Relaxed structures: Pna21 ZnSiN2(010) on Pnma Sr2Si(001)

3 cells of ZnSiN2(010) on 2 of Sr2Si(001), with [001] along [010]; the film is strained by +3.2% and +2.0% in the plane and −1.6% along its normal. The learned potential PET-MAD placed the film on the substrate, for up to three pairs of terminations. DFT then relaxed up to 6 Å on each side of the interface, with the rest of the substrate held and the rest of the film rigid, and the same atoms of each slab alone.

The interface (72 N, 56 Si, 40 Sr and 36 Zn atoms), relaxed in r2SCAN+rVV10:
204
Lattice="5.1204 0 0 0 16.1815 0 0 0 56" pbc="T T F"
Sr 3.841 3.73 7.47
Sr 3.841 11.821 7.47
Sr 1.273 7.057 8.102
Sr 1.273 15.148 8.102
Si 1.279 2.076 8.25
Si 1.279 10.166 8.25
Sr 3.838 1.156 9.838
Sr 3.838 9.247 9.838
Si 3.834 6.065 9.891
Si 3.834 14.156 9.891
Sr 1.278 4.011 10.682
Sr 1.278 12.102 10.682
Sr 1.283 8.001 12.134
Sr 1.283 16.092 12.134
Si 3.84 2.051 12.842
Si 3.84 10.142 12.842
Sr 3.84 5.275 13.079
Sr 3.84 13.366 13.079
Sr 1.28 2.816 14.568
Sr 1.28 10.907 14.568
Si 1.28 6.04 14.805
Si 1.28 14.13 14.805
Sr 3.84 0.155 15.5
Sr 3.84 8.246 15.5
Sr 3.84 4.2 16.927
Sr 3.84 12.291 16.927
Si 1.28 1.994 17.622
Si 1.28 10.085 17.622
Sr 1.28 6.861 17.859
Sr 1.28 14.952 17.859
Sr 3.84 1.23 19.348
Sr 3.84 9.32 19.348
Si 3.84 6.096 19.585
Si 3.84 14.187 19.585
Sr 1.28 3.891 20.28
Sr 1.28 11.981 20.28
Sr 1.28 7.936 21.707
Sr 1.28 16.027 21.707
Si 3.84 2.051 22.402
Si 3.84 10.142 22.402
Sr 3.84 5.275 22.639
Sr 3.84 13.366 22.639
Sr 1.28 2.816 24.128
Sr 1.28 10.907 24.128
Si 1.28 6.04 24.365
Si 1.28 14.13 24.365
Sr 3.848 8.325 24.964
Sr 3.828 0.101 25.31
Sr 3.85 4.193 26.272
Sr 3.812 12.413 26.545
Si 1.314 10.019 27.078
Si 1.315 2.022 27.241
Sr 1.31 6.99 27.233
Si 3.861 5.931 28.933
Sr 3.861 8.981 28.92
Sr 1.221 15.581 29.127
Sr 3.89 2.099 29.235
Sr 1.25 4.545 29.375
Sr 1.122 11.584 29.682
Si 3.617 13.204 30.119
N 4.456 3.439 31.297
N 4.394 9.075 31.294
N 4.568 14.147 31.344
Si 3.844 5.069 31.378
Si 4 15.878 31.36
Zn 1.551 13.99 31.57
N 2.233 15.938 31.629
N 2.124 5.082 31.681
Zn 1.146 8.809 31.706
Si 3.8 10.643 31.652
N 2.084 10.584 31.776
Zn 1.153 3.303 31.916
N 4.677 5.906 32.729
N 4.77 0.418 32.81
Zn 3.929 2.311 32.942
Zn 3.88 7.794 32.869
Si 1.404 0.453 32.989
Si 1.319 5.909 32.969
N 4.693 11.335 32.973
Si 1.325 11.33 33.138
Zn 3.952 13.22 33.074
N 1.826 7.611 33.162
N 1.898 2.15 33.263
N 1.881 12.99 33.289
N 1.792 4.919 34.391
N 1.864 15.695 34.419
Zn 3.901 5.069 34.492
N 1.808 10.296 34.477
Zn 3.942 15.868 34.533
Si 1.352 3.207 34.608
Si 1.329 8.593 34.582
Zn 3.885 10.431 34.624
Si 1.366 14.02 34.616
N 4.711 3.138 34.706
N 4.689 8.521 34.696
N 4.733 13.96 34.765
N 2.141 7.895 35.949
N 2.158 2.525 35.977
N 2.158 13.308 35.989
Zn 1.355 0.604 36.094
Si 3.918 2.447 36.104
Zn 1.339 5.986 36.095
Si 3.903 7.828 36.096
Zn 1.337 11.41 36.137
Si 3.913 13.24 36.123
N 4.386 6.13 36.245
N 4.402 0.751 36.262
N 4.395 11.542 36.275
N 4.396 3.447 37.48
N 4.396 8.841 37.48
N 4.396 14.235 37.48
Zn 1.351 3.311 37.646
Si 3.91 5.145 37.639
Zn 1.351 8.705 37.646
Si 3.91 10.539 37.639
Zn 1.351 14.099 37.646
Si 3.91 15.932 37.639
N 2.153 5.225 37.799
N 2.153 10.619 37.799
N 2.153 16.012 37.799
N 4.713 0.451 39.022
N 4.713 5.845 39.022
N 4.713 11.238 39.022
Si 1.349 0.528 39.182
Zn 3.908 2.363 39.175
Si 1.349 5.921 39.182
Zn 3.908 7.756 39.175
Si 1.349 11.315 39.182
Zn 3.908 13.15 39.175
N 1.834 2.227 39.34
N 1.834 7.621 39.34
N 1.834 13.014 39.34
N 1.836 4.923 40.556
N 1.836 10.317 40.556
N 1.836 15.711 40.556
Si 1.35 3.225 40.714
Zn 3.909 5.059 40.721
Si 1.35 8.619 40.714
Zn 3.909 10.453 40.721
Si 1.35 14.013 40.714
Zn 3.909 15.847 40.721
N 4.713 3.146 40.871
N 4.713 8.54 40.871
N 4.713 13.933 40.871
N 2.153 2.526 42.096
N 2.153 7.919 42.096
N 2.153 13.313 42.096
Zn 1.351 0.614 42.247
Zn 1.351 6.007 42.247
Zn 1.351 11.401 42.247
Si 3.91 2.448 42.255
Si 3.91 7.842 42.255
Si 3.91 13.236 42.255
N 4.396 0.75 42.414
N 4.396 6.144 42.414
N 4.396 11.537 42.414
N 4.396 3.447 43.627
N 4.396 8.841 43.627
N 4.396 14.235 43.627
Zn 1.351 3.31 43.784
Si 3.911 5.146 43.791
Zn 1.351 8.704 43.784
Si 3.911 10.54 43.791
Zn 1.351 14.098 43.784
Si 3.911 15.933 43.791
N 2.151 5.219 43.937
N 2.151 10.613 43.937
N 2.151 16.006 43.937
N 4.707 0.441 45.179
N 4.707 5.835 45.179
N 4.707 11.229 45.179
Si 1.346 0.516 45.32
Zn 3.912 2.349 45.269
Si 1.346 5.91 45.32
Zn 3.912 7.743 45.269
Si 1.346 11.303 45.32
Zn 3.912 13.137 45.269
N 1.827 2.225 45.46
N 1.827 7.619 45.46
N 1.827 13.013 45.46
N 1.847 4.912 46.702
N 1.847 10.306 46.702
N 1.847 15.7 46.702
Si 1.378 3.225 46.865
Si 1.378 8.619 46.865
Si 1.378 14.012 46.865
N 4.736 3.167 47.041
Zn 3.902 5.006 46.962
N 4.736 8.561 47.041
Zn 3.902 10.4 46.962
N 4.736 13.955 47.041
Zn 3.902 15.794 46.962
Si 3.84 2.134 48.068
Si 3.84 7.528 48.068
Si 3.84 12.922 48.068
N 2.204 2.462 48.179
N 2.204 7.856 48.179
N 2.204 13.25 48.179
Zn 1.231 0.729 48.271
Zn 1.231 6.122 48.271
Zn 1.231 11.516 48.271
N 4.469 0.696 48.552
N 4.469 6.089 48.552
N 4.469 11.483 48.552

The strained slab of Pna21 ZnSiN2(010) alone (72 N, 36 Si and 36 Zn atoms), relaxed in r2SCAN+rVV10:
144
Lattice="5.1204 0 0 0 16.1815 0 0 0 30.24" pbc="T T F"
N 4.474 3.405 6.518
N 4.474 8.799 6.517
N 4.474 14.192 6.517
Zn 1.241 3.433 6.797
Zn 1.241 8.827 6.797
Zn 1.241 14.221 6.797
N 2.213 5.176 6.884
N 2.213 10.57 6.884
N 2.213 15.964 6.884
Si 3.85 4.849 6.987
Si 3.85 10.243 6.987
Si 3.85 15.637 6.987
N 4.748 0.488 8.021
N 4.748 5.882 8.021
N 4.748 11.276 8.021
Zn 3.913 2.329 8.111
Zn 3.913 7.723 8.111
Zn 3.913 13.117 8.111
Si 1.39 0.546 8.194
Si 1.39 5.94 8.195
Si 1.39 11.333 8.194
N 1.863 2.233 8.365
N 1.863 7.627 8.365
N 1.863 13.021 8.366
N 1.84 4.938 9.6
N 1.84 10.332 9.6
N 1.84 15.726 9.6
Si 1.36 3.232 9.745
Si 1.36 8.626 9.745
Si 1.36 14.02 9.745
Zn 3.925 5.066 9.793
Zn 3.925 10.46 9.793
Zn 3.925 15.853 9.793
N 4.723 3.156 9.891
N 4.723 8.55 9.89
N 4.723 13.943 9.891
N 2.165 2.537 11.128
N 2.165 7.931 11.128
N 2.165 13.325 11.128
Zn 1.363 0.63 11.279
Si 3.924 2.466 11.274
Zn 1.363 6.024 11.279
Si 3.924 7.86 11.274
Zn 1.363 11.417 11.279
Si 3.924 13.254 11.274
N 4.411 0.768 11.442
N 4.411 6.162 11.442
N 4.411 11.556 11.442
N 4.408 3.461 12.653
N 4.408 8.855 12.653
N 4.408 14.249 12.653
Zn 1.363 3.326 12.819
Si 3.922 5.159 12.812
Zn 1.363 8.72 12.819
Si 3.922 10.553 12.812
Zn 1.363 14.114 12.819
Si 3.922 15.947 12.812
N 2.165 5.239 12.972
N 2.165 10.633 12.972
N 2.165 16.027 12.972
N 4.725 0.465 14.195
N 4.725 5.859 14.195
N 4.725 11.253 14.195
Zn 3.92 2.377 14.348
Zn 3.92 7.771 14.348
Zn 3.92 13.165 14.348
Si 1.361 0.542 14.355
Si 1.361 5.936 14.355
Si 1.361 11.33 14.355
N 1.846 2.241 14.513
N 1.846 7.635 14.513
N 1.846 13.029 14.513
N 1.848 4.938 15.729
N 1.848 10.332 15.729
N 1.848 15.726 15.729
Si 1.362 3.24 15.887
Zn 3.921 5.074 15.893
Si 1.362 8.634 15.887
Zn 3.921 10.468 15.893
Si 1.362 14.027 15.887
Zn 3.921 15.861 15.893
N 4.724 3.16 16.044
N 4.724 8.554 16.044
N 4.724 13.948 16.044
N 2.165 2.54 17.269
N 2.165 7.934 17.269
N 2.165 13.328 17.269
Zn 1.363 0.628 17.42
Si 3.922 2.463 17.428
Zn 1.363 6.022 17.42
Si 3.922 7.857 17.428
Zn 1.363 11.416 17.42
Si 3.922 13.25 17.428
N 4.409 0.764 17.587
N 4.409 6.158 17.587
N 4.409 11.552 17.587
N 4.408 3.461 18.8
N 4.408 8.855 18.8
N 4.408 14.249 18.8
Zn 1.363 3.324 18.957
Si 3.923 5.16 18.964
Zn 1.363 8.718 18.957
Si 3.923 10.554 18.964
Zn 1.363 14.112 18.957
Si 3.923 15.948 18.964
N 2.163 5.233 19.11
N 2.163 10.627 19.11
N 2.163 16.021 19.11
N 4.719 0.455 20.352
Zn 3.924 2.364 20.442
N 4.719 5.849 20.352
Zn 3.924 7.758 20.442
N 4.719 11.243 20.352
Zn 3.924 13.151 20.442
Si 1.358 0.53 20.493
Si 1.358 5.924 20.493
Si 1.358 11.318 20.493
N 1.839 2.24 20.633
N 1.839 7.633 20.633
N 1.839 13.027 20.633
N 1.859 4.927 21.875
N 1.859 10.321 21.875
N 1.859 15.715 21.875
Si 1.39 3.239 22.038
Si 1.39 8.633 22.038
Si 1.39 14.027 22.038
Zn 3.914 5.021 22.135
Zn 3.914 10.415 22.135
Zn 3.914 15.808 22.135
N 4.748 3.182 22.214
N 4.748 8.576 22.214
N 4.748 13.97 22.214
Si 3.852 2.149 23.241
Si 3.852 7.543 23.241
Si 3.852 12.936 23.241
Zn 1.243 0.743 23.444
N 2.216 2.477 23.352
Zn 1.243 6.137 23.444
N 2.216 7.871 23.352
Zn 1.243 11.531 23.444
N 2.216 13.265 23.352
N 4.481 0.71 23.725
N 4.481 6.104 23.725
N 4.481 11.498 23.725

The interface (72 N, 56 Si, 40 Sr and 36 Zn atoms), relaxed in r2SCAN+rVV10:
204
Lattice="5.1204 0 0 0 16.1815 0 0 0 56" pbc="T T F"
Sr 3.841 3.73 7.506
Sr 3.841 11.821 7.506
Sr 1.273 7.057 8.138
Sr 1.273 15.148 8.138
Si 1.279 2.076 8.287
Si 1.279 10.166 8.287
Sr 3.838 1.156 9.874
Si 3.834 6.065 9.927
Sr 3.838 9.247 9.874
Si 3.834 14.156 9.927
Sr 1.278 4.011 10.718
Sr 1.278 12.102 10.718
Sr 1.283 8.001 12.171
Sr 1.283 16.092 12.171
Si 3.84 2.051 12.879
Si 3.84 10.142 12.879
Sr 3.84 5.275 13.116
Sr 3.84 13.366 13.116
Sr 1.28 2.816 14.604
Sr 1.28 10.907 14.604
Si 1.28 6.04 14.841
Si 1.28 14.13 14.841
Sr 3.84 0.155 15.536
Sr 3.84 8.246 15.536
Sr 3.84 4.2 16.963
Sr 3.84 12.291 16.963
Si 1.28 1.994 17.658
Si 1.28 10.085 17.658
Sr 1.28 6.861 17.895
Sr 1.28 14.952 17.895
Sr 3.84 1.23 19.384
Sr 3.84 9.32 19.384
Si 3.84 6.096 19.621
Si 3.84 14.187 19.621
Sr 1.28 3.891 20.316
Sr 1.28 11.981 20.316
Sr 1.28 7.936 21.743
Sr 1.28 16.027 21.743
Si 3.84 2.051 22.438
Si 3.84 10.142 22.438
Sr 3.84 5.275 22.675
Sr 3.84 13.366 22.675
Sr 1.28 2.816 24.164
Sr 1.28 10.907 24.164
Si 1.28 6.04 24.401
Si 1.28 14.13 24.401
Sr 3.748 0.131 25.148
Sr 3.913 8.257 25.061
Sr 3.91 4.048 26.369
Sr 3.666 12.152 26.616
Si 1.246 1.813 27.183
Si 1.237 10.084 27.181
Sr 1.437 7.037 27.326
Sr 1.011 14.888 27.557
Si 3.998 5.959 28.823
Sr 1.353 4.218 29.215
Sr 4.105 9.039 29.165
Si 3.465 13.846 29.21
Sr 3.598 1.102 29.354
Sr 1.149 12.057 29.802
Zn 4.412 5.2 31.145
N 0.319 3.314 31.361
N 0.268 8.896 31.366
N 0.698 14.117 31.378
Si 2.387 14.338 31.403
Si 1.878 8.971 31.746
N 2.607 10.526 31.698
Zn 4.84 15.689 31.742
N 2.873 16.015 31.695
N 2.529 5.035 31.786
Zn 4.54 10.543 31.892
Si 1.813 3.551 32.04
N 2.579 7.819 32.812
N 2.834 13.226 32.825
Zn 4.628 7.882 32.931
N 2.659 2.4 32.952
Zn 4.674 2.511 33.014
Si 2.054 6.127 33.031
Zn 4.873 13.371 32.965
Si 2.227 0.694 33.064
Si 2.229 11.599 33.067
N 0.473 0.641 33.233
N 0.313 6.072 33.176
N 0.474 11.484 33.271
N 3.009 10.853 34.446
N 3.02 0.033 34.472
N 2.907 5.494 34.452
Zn 2.235 14.296 34.532
Si 4.673 5.384 34.57
Zn 2.158 8.962 34.623
Si 4.779 16.139 34.623
Zn 2.144 3.593 34.703
N 0.067 3.681 34.742
N 0.097 9.066 34.743
Si 4.766 10.772 34.651
N 0.155 14.449 34.764
N 0.121 0.983 35.981
N 0.072 6.366 35.962
N 0.126 11.767 36.003
Zn 2.189 0.823 36.137
Si 4.741 2.675 36.124
Si 4.735 8.066 36.12
Si 4.753 13.468 36.125
Zn 2.142 6.249 36.151
Zn 2.197 11.645 36.154
N 2.982 2.746 36.294
N 2.974 8.155 36.278
N 2.994 13.54 36.284
N 0.422 3.371 37.511
N 0.422 8.765 37.511
N 0.422 14.159 37.511
Si 2.179 3.448 37.672
Zn 4.738 5.283 37.664
Si 2.179 8.842 37.672
Zn 4.738 10.677 37.664
Si 2.179 14.236 37.672
Zn 4.738 16.07 37.664
N 2.663 5.147 37.829
N 2.663 10.541 37.829
N 2.663 15.935 37.829
N 2.666 2.45 39.045
N 2.666 7.844 39.045
N 2.666 13.238 39.045
Si 2.179 0.751 39.204
Zn 4.739 2.586 39.21
Si 2.179 6.145 39.204
Zn 4.739 7.979 39.21
Si 2.179 11.539 39.204
Zn 4.739 13.373 39.21
N 0.422 0.672 39.361
N 0.422 6.066 39.361
N 0.422 11.46 39.361
N 2.983 0.052 40.586
N 2.983 5.446 40.586
N 2.983 10.839 40.586
Zn 2.181 3.534 40.736
Si 4.74 5.368 40.745
Zn 2.181 8.928 40.736
Si 4.74 10.762 40.745
Zn 2.181 14.321 40.736
Si 4.74 16.156 40.745
N 0.106 3.67 40.904
N 0.106 9.064 40.904
N 0.106 14.458 40.904
N 0.106 0.973 42.116
N 0.106 6.367 42.116
N 0.106 11.761 42.116
Zn 2.181 0.838 42.283
Si 4.74 2.671 42.275
Zn 2.181 6.231 42.283
Si 4.74 8.065 42.275
Zn 2.181 11.625 42.283
Si 4.74 13.459 42.275
N 2.983 2.751 42.436
N 2.983 8.145 42.436
N 2.983 13.539 42.436
N 0.422 3.371 43.658
N 0.422 8.765 43.658
N 0.422 14.159 43.658
Si 2.183 3.446 43.822
Zn 4.737 5.277 43.797
Si 2.183 8.84 43.822
Zn 4.737 10.67 43.797
Si 2.183 14.234 43.822
Zn 4.737 16.064 43.797
N 2.667 5.145 43.967
N 2.667 10.539 43.967
N 2.667 15.933 43.967
N 2.664 2.454 45.197
N 2.664 7.847 45.197
N 2.664 13.241 45.197
Si 2.177 0.752 45.334
Zn 4.735 2.56 45.308
Si 2.177 6.146 45.334
Zn 4.735 7.954 45.308
Si 2.177 11.54 45.334
Zn 4.735 13.348 45.308
N 0.412 0.651 45.486
N 0.412 6.045 45.486
N 0.412 11.439 45.486
N 2.974 0.069 46.738
N 2.974 5.463 46.738
N 2.974 10.857 46.738
Si 4.729 5.377 46.907
Si 4.729 10.771 46.907
Si 4.729 16.165 46.907
Zn 2.164 3.605 46.978
Zn 2.164 8.999 46.978
Zn 2.164 14.393 46.978
N 0.129 3.698 47.087
N 0.129 9.092 47.087
N 0.129 14.486 47.087
Si 4.517 2.521 48.106
Si 4.517 7.915 48.106
Si 4.517 13.309 48.106
N 0.137 1.006 48.209
N 0.137 6.4 48.209
N 0.137 11.794 48.209
Zn 2.06 1.115 48.267
Zn 2.06 6.509 48.267
Zn 2.06 11.903 48.267
N 2.97 2.756 48.571
N 2.97 8.15 48.571
N 2.97 13.543 48.571

The strained slab of Pna21 ZnSiN2(010) alone (72 N, 36 Si and 36 Zn atoms), relaxed in r2SCAN+rVV10:
144
Lattice="5.1204 0 0 0 16.1815 0 0 0 30.24" pbc="T T F"
N 0.353 3.3 6.522
N 0.353 8.694 6.522
N 0.353 14.087 6.522
Zn 4.583 4.958 6.818
Zn 4.582 10.351 6.818
Zn 4.582 15.745 6.818
N 2.649 5.039 6.886
N 2.649 10.432 6.886
N 2.649 15.826 6.886
Si 1.907 3.526 6.972
Si 1.907 8.92 6.972
Si 1.907 14.314 6.972
N 2.642 2.353 7.998
N 2.641 7.746 7.998
N 2.641 13.14 7.998
Zn 4.676 2.444 8.109
Zn 4.676 7.838 8.109
Zn 4.676 13.232 8.109
Si 2.123 0.673 8.18
Si 2.123 6.067 8.18
Si 2.123 11.461 8.18
N 0.369 0.593 8.358
N 0.37 5.987 8.358
N 0.37 11.38 8.358
N 2.928 0.01 9.604
N 2.928 5.403 9.604
N 2.928 10.797 9.604
Zn 2.129 3.497 9.78
Si 4.69 5.303 9.756
Zn 2.129 8.891 9.78
Si 4.69 10.697 9.756
Zn 2.129 14.285 9.78
Si 4.69 16.091 9.756
N 0.056 3.603 9.897
N 0.056 8.997 9.897
N 0.056 14.391 9.897
N 0.061 0.912 11.124
N 0.061 6.306 11.124
N 0.061 11.7 11.124
Zn 2.129 0.78 11.291
Si 4.698 2.61 11.268
Zn 2.129 6.174 11.291
Si 4.698 8.004 11.268
Zn 2.129 11.568 11.291
Si 4.698 13.398 11.268
N 2.937 2.688 11.433
N 2.937 8.082 11.433
N 2.937 13.476 11.433
N 0.377 3.305 12.658
N 0.377 8.699 12.658
N 0.377 14.093 12.658
Si 2.134 3.382 12.818
Zn 4.692 5.217 12.81
Si 2.134 8.776 12.818
Zn 4.692 10.611 12.81
Si 2.134 14.17 12.818
Zn 4.692 16.005 12.81
N 2.618 5.081 12.975
N 2.618 10.475 12.975
N 2.618 15.869 12.975
N 2.62 2.384 14.192
N 2.62 7.778 14.192
N 2.62 13.172 14.192
Si 2.134 0.686 14.35
Si 2.134 6.08 14.35
Si 2.134 11.473 14.35
Zn 4.694 2.52 14.356
Zn 4.694 7.914 14.356
Zn 4.694 13.307 14.356
N 0.376 0.606 14.507
N 0.376 6 14.507
N 0.376 11.394 14.507
N 2.937 5.38 15.732
N 2.937 10.774 15.732
N 2.937 16.168 15.732
Zn 2.135 3.468 15.883
Si 4.694 5.303 15.891
Zn 2.135 8.862 15.883
Si 4.694 10.696 15.891
Zn 2.135 14.255 15.883
Si 4.694 16.09 15.891
N 0.06 3.604 16.05
N 0.06 8.998 16.05
N 0.06 14.392 16.05
N 0.06 0.907 17.263
N 0.06 6.301 17.263
N 0.06 11.695 17.263
Zn 2.136 0.772 17.429
Si 4.694 2.605 17.422
Zn 2.136 6.166 17.429
Si 4.694 7.999 17.422
Zn 2.136 11.559 17.429
Si 4.694 13.393 17.422
N 2.937 2.685 17.582
N 2.937 8.079 17.582
N 2.937 13.473 17.582
N 0.377 3.305 18.805
N 0.377 8.699 18.805
N 0.377 14.093 18.805
Zn 4.691 5.211 18.943
Zn 4.691 10.604 18.943
Zn 4.691 15.998 18.943
Si 2.137 3.38 18.969
Si 2.137 8.774 18.969
Si 2.137 14.168 18.969
N 2.621 5.079 19.113
N 2.621 10.473 19.113
N 2.621 15.867 19.113
N 2.619 2.388 20.344
N 2.619 7.782 20.344
N 2.619 13.175 20.344
Si 2.132 0.686 20.481
Zn 4.689 2.494 20.455
Si 2.132 6.08 20.481
Zn 4.689 7.888 20.455
Si 2.132 11.474 20.481
Zn 4.689 13.282 20.455
N 0.366 0.586 20.633
N 0.366 5.979 20.633
N 0.366 11.373 20.633
N 2.928 0.004 21.885
N 2.928 5.397 21.885
N 2.928 10.791 21.885
Zn 2.118 3.539 22.125
Si 4.683 5.311 22.053
Zn 2.118 8.933 22.125
Si 4.683 10.705 22.053
Zn 2.118 14.327 22.125
Si 4.683 16.099 22.053
N 0.083 3.632 22.234
N 0.083 9.026 22.234
N 0.083 14.42 22.234
Si 4.472 2.456 23.252
Si 4.472 7.849 23.252
Si 4.472 13.243 23.252
N 0.091 0.941 23.355
Zn 2.014 1.05 23.414
N 0.091 6.335 23.355
Zn 2.014 6.443 23.414
N 0.091 11.728 23.355
Zn 2.014 11.837 23.414
N 2.925 2.69 23.717
N 2.925 8.084 23.717
N 2.925 13.478 23.717
